Relaxed structures from a DFT study of Ta(N(CH3)2)5 adsorbed on Si-terminated TaSi2(10-12)

They can include metastable forms and reference structures, such as a clean host or a free molecule. Learned potentials proposed many of the starting structures, and made any amorphous part.

A slab (C10H30N5Si80Ta37), relaxed in rev-vdW-DF2 with the first 60 atoms held:
162
Lattice="14.3049 0 0 -1.4219 14.2341 0 0 0 27.5" pbc="T T F"
Si 10.787 1.638 6
Si 6.519 2.264 6.038
Si -0.297 5.197 6
Si 9.74 5.822 6.038
Si 2.923 8.755 6
Si 12.961 9.381 6.038
Si 6.144 12.314 6
Si 1.877 12.939 6.038
Si 13.721 0.529 6.488
Si 2.636 4.087 6.488
Si 5.857 7.646 6.488
Si 9.078 11.204 6.488
Ta 8.317 0.564 6.88
Si 4.068 1.101 6.86
Ta 11.538 4.123 6.88
Si 7.289 4.66 6.86
Ta 0.454 7.681 6.88
Si 10.509 8.218 6.86
Ta 3.675 11.24 6.88
Si -0.575 11.777 6.86
Ta 0.257 3.004 7.31
Ta 3.478 6.563 7.31
Ta 6.698 10.121 7.31
Ta 9.919 13.68 7.31
Ta 1.67 0.107 7.74
Ta 4.891 3.665 7.74
Ta 8.112 7.224 7.74
Ta 11.332 10.782 7.74
Si 9.069 3.049 7.759
Si 12.289 6.607 7.759
Si 1.205 10.166 7.759
Si 4.426 13.724 7.759
Si 12.182 1.921 8.132
Si 1.098 5.48 8.132
Si 4.319 9.038 8.132
Si 7.539 12.597 8.132
Si 6.761 2.045 8.581
Si 2.493 2.671 8.62
Si 9.981 5.604 8.581
Si 5.714 6.229 8.62
Si 13.202 9.162 8.581
Si 8.935 9.788 8.62
Si 2.118 12.721 8.581
Si 12.156 13.346 8.62
Si 9.695 0.936 9.069
Si 12.915 4.494 9.069
Si 1.831 8.053 9.069
Si 5.052 11.611 9.069
Si 0.042 1.508 9.442
Si 3.263 5.067 9.442
Si 6.483 8.625 9.442
Si 9.704 12.184 9.442
Ta 4.291 0.971 9.461
Ta 7.512 4.53 9.461
Ta 10.733 8.088 9.461
Ta -0.351 11.647 9.461
Ta 10.536 3.411 9.891
Ta -0.548 6.97 9.891
Ta 2.672 10.528 9.891
Ta 5.893 14.087 9.891
Ta 11.95 0.517 10.301
Si 5.045 3.445 10.312
Ta 0.866 4.074 10.3
Si 8.266 7.003 10.313
Ta 4.086 7.633 10.296
Si 11.487 10.561 10.312
Ta 7.307 11.191 10.297
Si 0.403 14.121 10.313
Si 8.181 2.325 10.695
Si 11.402 5.885 10.696
Si 0.317 9.445 10.696
Si 3.536 13.003 10.697
Si 12.777 3.086 11.176
Si 1.692 6.644 11.171
Si 4.912 10.2 11.183
Si 8.134 13.759 11.173
Si 2.699 2.457 11.26
Si 5.913 6.016 11.263
Si 9.136 9.573 11.262
Si 12.36 13.133 11.258
Si 5.649 1.361 11.706
Si 8.877 4.913 11.7
Si 12.093 8.477 11.707
Si 1.008 12.037 11.706
Ta 0.282 1.411 12.024
Ta 3.502 4.97 12.022
Ta 6.721 8.526 12.024
Ta 9.943 12.085 12.025
Si 10.402 1.928 12.213
Si 13.624 5.486 12.211
Si 2.541 9.043 12.216
Si 5.757 12.604 12.209
Ta 3.322 0.23 12.388
Ta 6.547 3.786 12.379
Ta 9.768 7.345 12.383
Ta 12.985 10.906 12.385
Ta 7.909 0.919 12.838
Ta 11.132 4.477 12.84
Ta 0.047 8.034 12.835
Ta 3.27 11.595 12.836
Si 12.211 0.268 12.942
Si 1.127 3.824 12.942
Si 4.335 7.394 12.933
Si 7.559 10.95 12.933
Si 4.16 2.671 13.237
Si 7.398 6.223 13.22
Si 10.603 9.784 13.232
Si -0.485 13.342 13.235
Si 12.756 2.645 13.578
Si 8.864 3.322 13.621
Si 1.676 6.205 13.573
Si 12.088 6.878 13.621
Si 4.917 9.77 13.605
Si 1 10.441 13.614
Si 8.126 13.332 13.576
Si 4.22 14.003 13.618
H 5.668 5.996 15.358
H 5.48 12.181 15.421
H 7.785 8.46 15.55
H 8.565 10.059 15.619
H 3.085 9.345 15.73
H 2.413 7.714 16.002
H 6.914 11.387 16.127
H 4.217 6.63 16.184
C 8.329 9.147 16.213
H 3.289 11.673 16.181
H 7.829 6.21 16.34
C 5.211 6.205 16.351
C 5.94 11.822 16.367
C 2.671 8.676 16.497
H 9.307 8.688 16.469
H 5.101 5.217 16.845
H 1.706 9.104 16.843
N 5.069 10.865 17.034
H 6.094 12.722 16.996
N 6.053 7.094 17.134
C 3.761 11.491 17.176
C 7.348 6.445 17.313
N 7.556 9.463 17.396
N 3.6 8.486 17.588
H 8.552 11.323 17.72
H 3.865 12.484 17.654
H 7.214 5.478 17.837
Ta 5.59 8.998 17.758
H 3.081 10.877 17.777
H 8.034 7.07 17.896
H 2.821 6.568 18.1
C 8.307 10.378 18.247
H 9.271 9.923 18.55
C 3.025 7.558 18.556
H 2.057 7.942 18.936
H 7.739 10.632 19.152
H 3.698 7.405 19.41
N 5.676 9.091 19.731
H 7.002 7.462 19.939
H 4.354 10.732 19.864
C 4.934 10.065 20.515
C 6.459 8.188 20.557
H 5.618 10.686 21.125
H 7.198 8.746 21.164
H 4.232 9.562 21.209
H 5.809 7.626 21.256

A slab (C10H30N5Si80Ta37), relaxed in rev-vdW-DF2 with the first 60 atoms held:
162
Lattice="14.3049 0 0 -1.4219 14.2341 0 0 0 27.5" pbc="T T F"
Si 10.787 1.638 6
Si 6.519 2.264 6.038
Si -0.297 5.197 6
Si 9.74 5.822 6.038
Si 2.923 8.755 6
Si 12.961 9.381 6.038
Si 6.144 12.314 6
Si 1.877 12.939 6.038
Si 13.721 0.529 6.488
Si 2.636 4.087 6.488
Si 5.857 7.646 6.488
Si 9.078 11.204 6.488
Ta 8.317 0.564 6.88
Si 4.068 1.101 6.86
Ta 11.538 4.123 6.88
Si 7.289 4.66 6.86
Ta 0.454 7.681 6.88
Si 10.509 8.218 6.86
Ta 3.675 11.24 6.88
Si -0.575 11.777 6.86
Ta 0.257 3.004 7.31
Ta 3.478 6.563 7.31
Ta 6.698 10.121 7.31
Ta 9.919 13.68 7.31
Ta 1.67 0.107 7.74
Ta 4.891 3.665 7.74
Ta 8.112 7.224 7.74
Ta 11.332 10.782 7.74
Si 9.069 3.049 7.759
Si 12.289 6.607 7.759
Si 1.205 10.166 7.759
Si 4.426 13.724 7.759
Si 12.182 1.921 8.132
Si 1.098 5.48 8.132
Si 4.319 9.038 8.132
Si 7.539 12.597 8.132
Si 6.761 2.045 8.581
Si 2.493 2.671 8.62
Si 9.981 5.604 8.581
Si 5.714 6.229 8.62
Si 13.202 9.162 8.581
Si 8.935 9.788 8.62
Si 2.118 12.721 8.581
Si 12.156 13.346 8.62
Si 9.695 0.936 9.069
Si 12.915 4.494 9.069
Si 1.831 8.053 9.069
Si 5.052 11.611 9.069
Si 0.042 1.508 9.442
Si 3.263 5.067 9.442
Si 6.483 8.625 9.442
Si 9.704 12.184 9.442
Ta 4.291 0.971 9.461
Ta 7.512 4.53 9.461
Ta 10.733 8.088 9.461
Ta -0.351 11.647 9.461
Ta 10.536 3.411 9.891
Ta -0.548 6.97 9.891
Ta 2.672 10.528 9.891
Ta 5.893 14.087 9.891
Ta 11.95 0.516 10.296
Si 5.046 3.444 10.312
Ta 0.866 4.074 10.297
Si 8.267 7.004 10.313
Ta 4.087 7.634 10.301
Si 11.486 10.561 10.312
Ta 7.308 11.192 10.301
Si 0.403 14.12 10.313
Si 8.18 2.327 10.696
Si 11.4 5.886 10.697
Si 0.317 9.441 10.695
Si 3.539 13.002 10.696
Si 12.775 3.083 11.183
Si 1.693 6.643 11.173
Si 4.913 10.204 11.176
Si 8.134 13.761 11.172
Si 2.694 2.457 11.262
Si 5.919 6.015 11.258
Si 9.141 9.574 11.26
Si 12.353 13.133 11.263
Si 5.652 1.359 11.706
Si 8.871 4.92 11.707
Si 12.09 8.477 11.707
Si 1.015 12.03 11.699
Ta 0.279 1.409 12.023
Ta 3.502 4.969 12.024
Ta 6.724 8.528 12.024
Ta 9.944 12.087 12.022
Si 10.404 1.927 12.216
Si 13.621 5.487 12.209
Si 2.539 9.045 12.213
Si 5.761 12.602 12.212
Ta 3.327 0.228 12.382
Ta 6.544 3.789 12.385
Ta 9.764 7.347 12.388
Ta 12.989 10.903 12.379
Ta 7.911 0.918 12.836
Ta 11.134 4.478 12.836
Ta 0.046 8.036 12.838
Ta 3.268 11.594 12.84
Si 12.197 0.278 12.933
Si 1.118 3.833 12.932
Si 4.348 7.385 12.942
Si 7.569 10.942 12.942
Si 4.164 2.667 13.229
Si 7.378 6.226 13.234
Si 10.602 9.789 13.237
Si -0.463 13.341 13.216
Si 12.78 2.653 13.603
Si 8.865 3.324 13.616
Si 1.685 6.216 13.576
Si 12.085 6.884 13.619
Si 4.893 9.762 13.578
Si 1 10.44 13.621
Si 8.121 13.324 13.574
Si 4.225 13.995 13.621
H 12.13 13.144 15.323
H 13.37 5.061 15.45
H 1.398 1.351 15.531
H 2.179 2.949 15.606
H 10.985 2.294 15.804
H 10.312 0.658 16.039
H 0.517 4.26 16.113
C 1.948 2.032 16.195
H 10.695 13.779 16.176
H 11.207 4.598 16.302
H 0.002 13.331 16.274
C 11.688 13.343 16.325
H 2.927 1.571 16.439
C -0.446 4.703 16.382
C 10.582 1.604 16.557
H 11.576 12.35 16.806
H 9.627 2.025 16.936
H -0.265 5.605 17.002
N 13.004 3.755 17.082
N 12.549 14.214 17.106
C 11.708 4.394 17.276
C -0.464 13.553 17.258
N 1.185 2.339 17.386
N 11.532 1.378 17.626
H 2.174 4.202 17.709
Ta 13.526 1.877 17.77
H 11.842 5.377 17.768
H -0.597 12.579 17.768
H 0.235 14.165 17.84
H 11.042 3.778 17.89
H 9.324 13.686 18.1
C 1.94 3.254 18.234
H 2.909 2.802 18.524
C 10.971 0.427 18.579
H 10.016 0.808 18.994
H 1.38 3.5 19.146
H 11.663 0.242 19.412
N 13.645 1.928 19.743
H 0.694 0.315 19.888
H 12.306 3.548 19.94
C 0.154 1.02 20.533
C 12.907 2.874 20.564
H 0.899 1.577 21.135
H 13.833 0.435 21.235
H 13.595 3.491 21.174
H 12.225 2.347 21.259

A slab (C10H30N5Si80Ta37), relaxed in rev-vdW-DF2 with the first 60 atoms held:
162
Lattice="14.3049 0 0 -1.4219 14.2341 0 0 0 27.5" pbc="T T F"
Si 10.787 1.638 6
Si 6.519 2.264 6.038
Si -0.297 5.197 6
Si 9.74 5.822 6.038
Si 2.923 8.755 6
Si 12.961 9.381 6.038
Si 6.144 12.314 6
Si 1.877 12.939 6.038
Si 13.721 0.529 6.488
Si 2.636 4.087 6.488
Si 5.857 7.646 6.488
Si 9.078 11.204 6.488
Ta 8.317 0.564 6.88
Si 4.068 1.101 6.86
Ta 11.538 4.123 6.88
Si 7.289 4.66 6.86
Ta 0.454 7.681 6.88
Si 10.509 8.218 6.86
Ta 3.675 11.24 6.88
Si -0.575 11.777 6.86
Ta 0.257 3.004 7.31
Ta 3.478 6.563 7.31
Ta 6.698 10.121 7.31
Ta 9.919 13.68 7.31
Ta 1.67 0.107 7.74
Ta 4.891 3.665 7.74
Ta 8.112 7.224 7.74
Ta 11.332 10.782 7.74
Si 9.069 3.049 7.759
Si 12.289 6.607 7.759
Si 1.205 10.166 7.759
Si 4.426 13.724 7.759
Si 12.182 1.921 8.132
Si 1.098 5.48 8.132
Si 4.319 9.038 8.132
Si 7.539 12.597 8.132
Si 6.761 2.045 8.581
Si 2.493 2.671 8.62
Si 9.981 5.604 8.581
Si 5.714 6.229 8.62
Si 13.202 9.162 8.581
Si 8.935 9.788 8.62
Si 2.118 12.721 8.581
Si 12.156 13.346 8.62
Si 9.695 0.936 9.069
Si 12.915 4.494 9.069
Si 1.831 8.053 9.069
Si 5.052 11.611 9.069
Si 0.042 1.508 9.442
Si 3.263 5.067 9.442
Si 6.483 8.625 9.442
Si 9.704 12.184 9.442
Ta 4.291 0.971 9.461
Ta 7.512 4.53 9.461
Ta 10.733 8.088 9.461
Ta -0.351 11.647 9.461
Ta 10.536 3.411 9.891
Ta -0.548 6.97 9.891
Ta 2.672 10.528 9.891
Ta 5.893 14.087 9.891
Ta 11.95 0.516 10.296
Si 5.045 3.445 10.312
Ta 0.865 4.074 10.297
Si 8.266 7.004 10.313
Ta 4.087 7.634 10.301
Si 11.486 10.562 10.312
Ta 7.307 11.192 10.301
Si 0.403 14.12 10.313
Si 8.18 2.328 10.696
Si 11.4 5.887 10.697
Si 0.317 9.442 10.695
Si 3.539 13.002 10.696
Si 12.775 3.083 11.184
Si 1.693 6.643 11.174
Si 4.913 10.204 11.176
Si 8.134 13.761 11.172
Si 2.694 2.457 11.262
Si 5.918 6.016 11.258
Si 9.141 9.574 11.259
Si 12.354 13.133 11.263
Si 5.651 1.36 11.707
Si 8.87 4.92 11.706
Si 12.09 8.479 11.705
Si 1.014 12.031 11.7
Ta 0.279 1.41 12.024
Ta 3.502 4.969 12.025
Ta 6.724 8.528 12.024
Ta 9.944 12.087 12.022
Si 10.404 1.927 12.216
Si 13.62 5.487 12.209
Si 2.539 9.045 12.213
Si 5.761 12.602 12.211
Ta 3.326 0.228 12.383
Ta 6.543 3.789 12.385
Ta 9.763 7.348 12.388
Ta 12.988 10.904 12.38
Ta 7.911 0.917 12.835
Ta 11.132 4.479 12.835
Ta 0.045 8.037 12.838
Ta 3.268 11.594 12.839
Si 12.198 0.278 12.934
Si 1.117 3.834 12.933
Si 4.348 7.385 12.942
Si 7.569 10.942 12.943
Si 4.161 2.667 13.231
Si 7.378 6.226 13.235
Si 10.601 9.789 13.237
Si -0.466 13.341 13.22
Si 12.776 2.651 13.606
Si 8.864 3.324 13.615
Si 1.683 6.215 13.576
Si 12.083 6.887 13.617
Si 4.892 9.762 13.578
Si 1 10.439 13.621
Si 8.118 13.322 13.574
Si 4.225 13.995 13.621
H 13.308 5.088 15.419
H 12.13 13.157 15.362
H 1.359 1.397 15.562
H 2.118 3.007 15.626
H 10.938 2.261 15.76
H 10.283 0.622 16.023
H 0.45 4.312 16.119
C 1.893 2.093 16.223
H 11.129 4.58 16.21
H 10.678 13.783 16.19
H -0.011 13.384 16.338
C 13.779 4.741 16.364
C 11.674 13.363 16.356
H 2.876 1.648 16.482
C 10.534 1.583 16.524
H 11.569 12.375 16.849
H 9.567 1.998 16.88
N 12.92 3.784 17.046
H -0.374 5.649 16.983
N 13.936 0.022 17.136
C 11.611 4.403 17.199
C -0.493 13.614 17.313
N 1.115 2.405 17.403
N 11.472 1.393 17.609
H 2.088 4.278 17.716
H 11.716 5.398 17.674
Ta 13.458 1.92 17.768
H 10.94 3.788 17.809
H -0.62 12.646 17.836
H 1.613 0.008 17.895
H 9.286 13.702 18.116
C 1.851 3.335 18.25
C 10.91 0.456 18.576
H 2.819 2.894 18.561
H 9.944 0.832 18.967
H 1.275 3.591 19.149
H 11.592 0.301 19.423
N 13.552 2.01 19.74
H 0.621 0.421 19.939
H 12.187 3.614 19.882
C 12.788 2.963 20.529
C 0.061 1.131 20.561
H 13.458 3.603 21.136
H 0.787 1.711 21.163
H 12.104 2.441 21.226
H 13.738 0.55 21.265

A slab (C10H30N5Si80Ta37), relaxed in rev-vdW-DF2 with the first 60 atoms held:
162
Lattice="14.3049 0 0 -1.4219 14.2341 0 0 0 27.5" pbc="T T F"
Si 10.787 1.638 6
Si 6.519 2.264 6.038
Si -0.297 5.197 6
Si 9.74 5.822 6.038
Si 2.923 8.755 6
Si 12.961 9.381 6.038
Si 6.144 12.314 6
Si 1.877 12.939 6.038
Si 13.721 0.529 6.488
Si 2.636 4.087 6.488
Si 5.857 7.646 6.488
Si 9.078 11.204 6.488
Ta 8.317 0.564 6.88
Si 4.068 1.101 6.86
Ta 11.538 4.123 6.88
Si 7.289 4.66 6.86
Ta 0.454 7.681 6.88
Si 10.509 8.218 6.86
Ta 3.675 11.24 6.88
Si -0.575 11.777 6.86
Ta 0.257 3.004 7.31
Ta 3.478 6.563 7.31
Ta 6.698 10.121 7.31
Ta 9.919 13.68 7.31
Ta 1.67 0.107 7.74
Ta 4.891 3.665 7.74
Ta 8.112 7.224 7.74
Ta 11.332 10.782 7.74
Si 9.069 3.049 7.759
Si 12.289 6.607 7.759
Si 1.205 10.166 7.759
Si 4.426 13.724 7.759
Si 12.182 1.921 8.132
Si 1.098 5.48 8.132
Si 4.319 9.038 8.132
Si 7.539 12.597 8.132
Si 6.761 2.045 8.581
Si 2.493 2.671 8.62
Si 9.981 5.604 8.581
Si 5.714 6.229 8.62
Si 13.202 9.162 8.581
Si 8.935 9.788 8.62
Si 2.118 12.721 8.581
Si 12.156 13.346 8.62
Si 9.695 0.936 9.069
Si 12.915 4.494 9.069
Si 1.831 8.053 9.069
Si 5.052 11.611 9.069
Si 0.042 1.508 9.442
Si 3.263 5.067 9.442
Si 6.483 8.625 9.442
Si 9.704 12.184 9.442
Ta 4.291 0.971 9.461
Ta 7.512 4.53 9.461
Ta 10.733 8.088 9.461
Ta -0.351 11.647 9.461
Ta 10.536 3.411 9.891
Ta -0.548 6.97 9.891
Ta 2.672 10.528 9.891
Ta 5.893 14.087 9.891
Ta 11.951 0.517 10.301
Si 5.045 3.443 10.313
Ta 0.866 4.075 10.301
Si 8.266 7.003 10.313
Ta 4.086 7.634 10.297
Si 11.486 10.561 10.311
Ta 7.307 11.191 10.296
Si 0.403 14.122 10.313
Si 8.179 2.326 10.697
Si 11.401 5.885 10.697
Si 0.317 9.445 10.696
Si 3.537 13.002 10.697
Si 12.777 3.087 11.176
Si 1.692 6.643 11.174
Si 4.913 10.202 11.184
Si 8.135 13.76 11.172
Si 2.699 2.457 11.26
Si 5.914 6.014 11.255
Si 9.136 9.573 11.26
Si 12.36 13.133 11.256
Si 5.648 1.359 11.712
Si 8.872 4.917 11.706
Si 12.094 8.475 11.704
Si 1.008 12.04 11.701
Ta 0.282 1.411 12.024
Ta 3.503 4.97 12.024
Ta 6.72 8.525 12.021
Ta 9.943 12.086 12.025
Si 10.404 1.927 12.212
Si 13.625 5.486 12.213
Si 2.541 9.042 12.21
Si 5.761 12.599 12.214
Ta 3.322 0.23 12.388
Ta 6.544 3.788 12.384
Ta 9.767 7.347 12.385
Ta 12.985 10.907 12.382
Ta 7.91 0.916 12.839
Ta 11.131 4.477 12.839
Ta 0.048 8.034 12.836
Ta 3.269 11.593 12.835
Si 12.213 0.267 12.943
Si 1.127 3.825 12.943
Si 4.339 7.389 12.933
Si 7.565 10.939 12.932
Si 4.157 2.67 13.239
Si 7.38 6.226 13.221
Si 10.611 9.787 13.225
Si -0.485 13.342 13.233
Si 12.753 2.643 13.578
Si 8.865 3.318 13.621
Si 1.676 6.204 13.579
Si 12.087 6.879 13.62
Si 4.901 9.755 13.602
Si 0.998 10.444 13.603
Si 8.121 13.325 13.574
Si 4.225 13.99 13.623
H 8.769 8.223 15.32
H 2.562 9.297 15.504
H 5.945 6.448 15.631
H 4.258 5.886 15.784
H 5.661 11.391 15.785
H 8.23 9.774 16.007
H 7.386 11.82 15.965
H 3.273 7.777 16.099
C 5.213 6.027 16.336
H 8.253 6.162 16.348
C 8.568 8.764 16.268
H 3.338 11.409 16.267
C 2.94 8.773 16.406
C 6.427 11.68 16.517
H 5.556 5.012 16.624
H 9.542 8.835 16.795
H 6.165 12.682 16.918
N 4.008 9.537 17.04
N 7.584 8.057 17.072
H 2.072 8.665 17.088
C 3.523 10.897 17.238
C 8.08 6.702 17.302
N 5.046 6.889 17.489
N 6.56 10.695 17.565
H 9.057 6.743 17.823
Ta 5.793 8.784 17.758
H 2.55 10.877 17.768
H 4.23 11.498 17.821
H 7.382 6.116 17.91
H 3.064 6.201 17.874
H 8.593 11.199 17.961
C 4.043 6.32 18.382
C 7.618 11.11 18.481
H 4.353 5.31 18.719
H 7.391 12.106 18.913
H 3.894 6.955 19.265
H 7.738 10.392 19.303
N 5.752 8.746 19.736
H 7.114 7.145 19.928
H 4.381 10.346 19.887
C 4.957 9.668 20.531
C 6.523 7.827 20.553
H 5.861 7.217 21.198
H 7.22 8.375 21.217
H 4.245 9.119 21.178
H 5.602 10.282 21.189
